Relaxed surfaces of HfTiN2 (P63/mmc)

Miller indices refer to the conventional cell with roughly a = 3.1 Å, c = 10.4 Å. A slab's termination, or an adsorbate's site, needn't be the most stable one. Unless it was free, the lattice is the bulk crystal's, which may come from another functional.

A (10-10) slab (8 Hf, 16 N and 8 Ti atoms), relaxed in r2SCAN:
32
Lattice="3.094 0 0 0 10.312 0 0 0 26.6109" pbc="T T F"
Ti 1.547 7.734 7.831
N 0 6.4 8.37
N 0 9.068 8.37
Hf 1.547 5.21 9.304
Hf 1.547 10.258 9.304
N 0 1.241 10.16
N 0 3.915 10.16
Ti 0 7.734 10.221
Ti 1.547 2.578 11.02
N 1.547 6.398 11.051
N 1.547 9.07 11.051
Hf 0 0.037 11.968
Hf 0 5.119 11.968
N 1.547 1.28 12.857
N 1.547 3.876 12.857
Ti 1.547 7.734 12.885
Ti 0 2.578 13.726
N 0 6.436 13.754
N 0 9.032 13.754
Hf 1.547 5.193 14.643
Hf 1.547 10.275 14.643
N 0 1.242 15.56
N 0 3.914 15.56
Ti 0 7.734 15.591
Ti 1.547 2.578 16.39
N 1.547 6.397 16.451
N 1.547 9.071 16.451
Hf 0 0.054 17.307
Hf 0 5.102 17.307
N 1.547 1.244 18.241
N 1.547 3.912 18.241
Ti 0 2.578 18.78

A (10-11) slab (8 Hf, 16 N and 8 Ti atoms), relaxed in r2SCAN with the first 15 atoms held:
32
Lattice="3.094 0 0 1.547 10.6544 0 0 0 26.341" pbc="T T F"
Ti 3.094 0.698 11.061
Hf 3.094 8.633 11.277
Ti 1.547 5.913 11.493
N 3.094 4.422 12.029
N 1.547 9.637 12.461
Hf 1.547 2.969 12.574
N 3.094 6.955 12.687
N 3.094 1.515 13.119
Ti 1.547 0.024 13.654
Hf 1.547 7.959 13.87
Ti 3.094 5.239 14.087
N 1.547 3.748 14.622
N 3.094 8.963 15.054
Hf 3.094 2.295 15.167
N 1.547 6.281 15.28
N 3.094 8.023 7.796
Hf 1.547 9.099 8.628
Ti 3.094 6.568 9.074
N 1.547 5.07 9.348
N 3.094 10.233 9.845
Hf 3.094 3.721 10.02
N 1.547 7.61 10.118
N 1.547 2.233 10.525
N 1.547 0.871 15.76
Ti 1.547 10.021 16.214
Ti 1.547 4.511 16.529
Hf 3.094 7.271 16.56
N 3.094 3.15 17.221
Hf 1.547 1.646 17.727
N 1.547 8.324 17.663
N 3.094 0.249 18.347
Ti 3.094 9.478 18.51

A (10-12) slab (10 Hf, 20 N and 10 Ti atoms), relaxed in r2SCAN:
40
Lattice="3.094 0 0 0 11.6213 0 0 0 27.2662" pbc="T T F"
N 0 6.799 7.704
N 1.547 3.634 8.611
Hf 1.547 7.784 8.643
Ti 0 5.159 8.676
Hf 0 2.127 8.915
N 1.547 0.526 9.06
Ti 0 10.609 9.411
N 1.547 5.968 9.907
N 0 8.628 10.183
Ti 1.547 3.962 10.905
N 0 2.388 11.001
Hf 0 6.759 11.238
Hf 1.547 0.844 11.259
N 0 10.934 11.468
Ti 1.547 9.367 11.623
N 0 4.722 12.265
N 1.547 7.402 12.65
Ti 0 2.728 13.227
N 1.547 1.173 13.426
Hf 1.547 5.444 13.633
Hf 0 11.254 13.633
N 1.547 9.714 13.841
Ti 0 8.159 14.039
N 1.547 3.485 14.617
N 0 6.165 15.001
Ti 1.547 1.52 15.643
N 0 11.575 15.798
Hf 0 4.128 16.029
Hf 1.547 10.043 16.008
N 0 8.499 16.265
Ti 1.547 6.925 16.361
N 0 2.259 17.083
N 1.547 4.919 17.359
Ti 0 0.278 17.855
N 1.547 10.361 18.206
Hf 0 8.76 18.351
Hf 1.547 3.103 18.623
Ti 0 5.728 18.59
N 1.547 7.253 18.655
N 0 4.088 19.563

A (20-21) slab (16 Hf, 32 N and 16 Ti atoms), relaxed in r2SCAN with the first 28 atoms held:
64
Lattice="3.094 0 0 1.547 20.7973 0 0 0 27.4527" pbc="T T F"
N 1.547 18.618 11.486
Ti 1.547 6.864 11.76
Hf 3.094 14.649 11.871
Ti 3.094 1.636 11.981
N 1.547 10.68 12.256
N 3.094 5.452 12.477
Hf 3.094 19.762 12.535
N 1.547 13.275 12.593
N 3.094 8.046 12.814
Ti 1.547 17.09 13.089
Hf 1.547 4.077 13.199
Ti 3.094 11.862 13.31
N 3.094 0.108 13.584
N 3.094 15.678 13.806
N 3.094 2.703 13.921
Hf 1.547 9.19 13.864
N 3.094 18.272 14.143
Ti 3.094 6.519 14.417
Hf 1.547 14.303 14.528
Ti 1.547 1.291 14.639
N 3.094 10.334 14.913
N 1.547 5.106 15.134
N 3.094 12.929 15.25
Hf 1.547 19.416 15.192
N 1.547 7.701 15.471
Ti 3.094 16.745 15.746
Hf 3.094 3.732 15.856
Ti 1.547 11.517 15.967
N 3.094 8.484 7.828
Ti 1.547 17.74 8.101
Hf 1.547 9.657 8.514
N 3.094 16.342 8.459
N 3.094 18.991 8.814
Hf 1.547 15.034 9.232
Ti 3.094 7.211 9.284
N 3.094 10.948 9.56
N 1.547 5.766 9.737
N 3.094 13.639 9.917
Hf 1.547 20.044 9.905
N 1.547 8.386 10.192
Ti 3.094 17.427 10.463
Hf 3.094 4.509 10.571
Ti 1.547 12.205 10.588
N 1.547 0.421 10.922
N 1.547 16.001 11.108
Hf 3.094 9.57 11.213
N 1.547 3.1 11.258
N 3.094 20.542 16.274
N 1.547 15.305 16.451
N 1.547 2.383 16.623
Hf 3.094 8.834 16.62
N 1.547 17.964 16.808
Ti 1.547 6.09 16.936
Hf 3.094 13.911 17.144
Ti 3.094 0.958 17.275
N 1.547 10.003 17.589
N 3.094 4.825 17.796
Hf 3.094 19.131 17.839
N 1.547 12.636 17.954
Ti 3.094 11.247 18.308
Hf 1.547 3.397 18.478
N 1.547 20.203 18.929
N 3.094 2.068 19.257
Ti 1.547 0.669 19.619

A (20-23) slab (18 Hf, 36 N and 18 Ti atoms), relaxed in r2SCAN with the first 27 atoms held:
72
Lattice="3.094 0 0 1.547 22.1351 0 0 0 27.6316" pbc="T T F"
N 3.094 3.392 11.543
Hf 1.547 1.885 11.914
N 3.094 0.378 12.285
Ti 3.094 15.517 12.434
N 3.094 5.83 12.493
Hf 1.547 18.243 12.538
N 1.547 8.521 12.583
Ti 3.094 20.969 12.642
N 1.547 13.973 12.791
Hf 3.094 12.466 13.162
N 1.547 10.959 13.533
Ti 3.094 3.963 13.682
N 1.547 16.411 13.741
Hf 1.547 6.689 13.786
N 3.094 19.102 13.831
Ti 3.094 9.415 13.89
N 1.547 2.419 14.039
Hf 3.094 0.912 14.41
N 3.094 21.54 14.782
Ti 1.547 14.544 14.931
N 1.547 4.857 14.99
Hf 3.094 17.27 15.035
N 3.094 7.548 15.08
Ti 1.547 19.996 15.139
N 3.094 13 15.288
Hf 1.547 11.493 15.659
N 3.094 9.986 16.03
N 3.094 7.401 7.773
Hf 1.547 8.393 8.704
Ti 3.094 5.826 8.89
N 1.547 4.331 8.984
N 1.547 18.038 8.999
Hf 3.094 2.873 9.467
N 1.547 1.308 9.774
Hf 3.094 19.107 9.858
N 1.547 6.778 10.042
N 3.094 9.423 10.021
Ti 1.547 16.498 10.105
N 3.094 14.957 10.205
Ti 1.547 21.958 10.296
Hf 1.547 13.54 10.713
N 3.094 11.986 11.015
Ti 1.547 4.925 11.227
Hf 3.094 7.699 11.313
Ti 1.547 10.409 11.306
N 3.094 17.386 11.265
N 1.547 20.058 11.302
Ti 1.547 3.021 16.191
N 3.094 15.443 16.249
Hf 3.094 5.651 16.32
Ti 1.547 8.45 16.327
N 1.547 18.098 16.36
N 3.094 1.494 16.514
Hf 1.547 0.006 16.881
Ti 3.094 13.515 17.278
N 1.547 20.624 17.305
N 3.094 3.912 17.561
N 1.547 6.576 17.552
Hf 1.547 16.265 17.637
Ti 3.094 19.062 17.6
N 1.547 12.043 17.8
Hf 3.094 10.466 18.105
Ti 3.094 2.045 18.529
N 1.547 9.028 18.586
Ti 3.094 7.503 18.69
N 3.094 17.206 18.852
N 1.547 0.595 19.032
Hf 1.547 4.908 19.005
Hf 1.547 21.175 19.342
N 3.094 5.982 19.838
Ti 1.547 18.274 19.806
N 3.094 19.707 19.807
